Relaxed surfaces of Y5Bi4Te (I4/m)

Miller indices refer to the conventional cell with roughly a = 9.9 Å, c = 6.3 Å. A slab's termination, or an adsorbate's site, needn't be the most stable one. Unless it was free, the lattice is the bulk crystal's, which may come from another functional.

A (310) slab (16 Bi, 4 Te and 20 Y atoms), relaxed in r2SCAN+rVV10:
40
Lattice="6.261 0 0 3.1305 15.6623 0 0 0 24.7568" pbc="T T F"
Bi 6.261 0.022 7.464
Bi 6.261 6.232 7.463
Bi 3.131 9.415 7.497
Bi 6.261 12.522 7.51
Te 3.131 3.136 7.603
Y 6.261 9.389 7.85
Y 6.261 3.133 7.899
Y 3.131 6.316 7.872
Y 3.131 12.534 7.859
Y 6.261 15.615 7.852
Y 6.261 0.021 10.723
Y 6.261 6.271 10.718
Y 3.131 9.376 10.737
Y 6.261 12.524 10.735
Y 3.131 3.133 10.791
Bi 6.261 3.141 10.905
Bi 3.131 6.256 10.898
Bi 6.261 9.405 10.889
Te 3.131 12.533 10.883
Bi 6.261 15.652 10.862
Bi 3.131 3.142 13.895
Te 6.261 6.262 13.874
Bi 3.131 9.39 13.868
Bi 6.261 12.538 13.859
Bi 3.131 15.654 13.851
Y 3.131 -0.001 13.966
Y 6.261 3.111 14.033
Y 3.131 6.271 14.022
Y 6.261 9.419 14.02
Y 3.131 12.524 14.039
Y 0 0 16.858
Y 3.131 3.18 16.905
Y 6.261 6.261 16.898
Y 3.131 9.406 16.907
Y 6.261 12.478 16.885
Bi 3.131 6.273 17.247
Te 6.261 15.659 17.154
Bi 6.261 3.111 17.293
Bi 6.261 9.38 17.26
Bi 3.131 12.563 17.294

A (001) slab (16 Bi, 4 Te and 20 Y atoms), relaxed in r2SCAN+rVV10:
40
Lattice="9.9057 0 0 0 9.9057 0 0 0 24.6916" pbc="T T F"
Bi 6.939 1.009 7.448
Bi 1.009 2.967 7.448
Bi 8.897 6.939 7.448
Bi 2.967 8.897 7.448
Te 4.953 4.953 7.574
Y 0 0 7.808
Y 3.952 1.94 7.84
Y 7.966 3.952 7.84
Y 1.94 5.954 7.84
Y 5.954 7.966 7.84
Y 6.912 0.998 10.701
Y 0.998 2.994 10.701
Y 4.953 4.953 10.741
Y 8.908 6.912 10.701
Y 2.994 8.908 10.701
Te 0 0 10.824
Bi 3.953 1.988 10.863
Bi 7.917 3.953 10.863
Bi 1.988 5.952 10.863
Bi 5.952 7.917 10.863
Bi 6.941 1 13.829
Bi 1 2.964 13.829
Bi 8.906 6.941 13.829
Bi 2.964 8.906 13.829
Te 4.953 4.953 13.868
Y 0 0 13.95
Y 3.955 1.959 13.991
Y 7.946 3.955 13.991
Y 1.959 5.951 13.991
Y 5.951 7.946 13.991
Y 6.893 1.001 16.852
Y 1.001 3.013 16.852
Y 4.953 4.953 16.884
Y 8.905 6.893 16.852
Y 3.013 8.905 16.852
Te 0 0 17.117
Bi 3.944 1.986 17.244
Bi 7.919 3.944 17.244
Bi 1.986 5.962 17.244
Bi 5.962 7.919 17.244
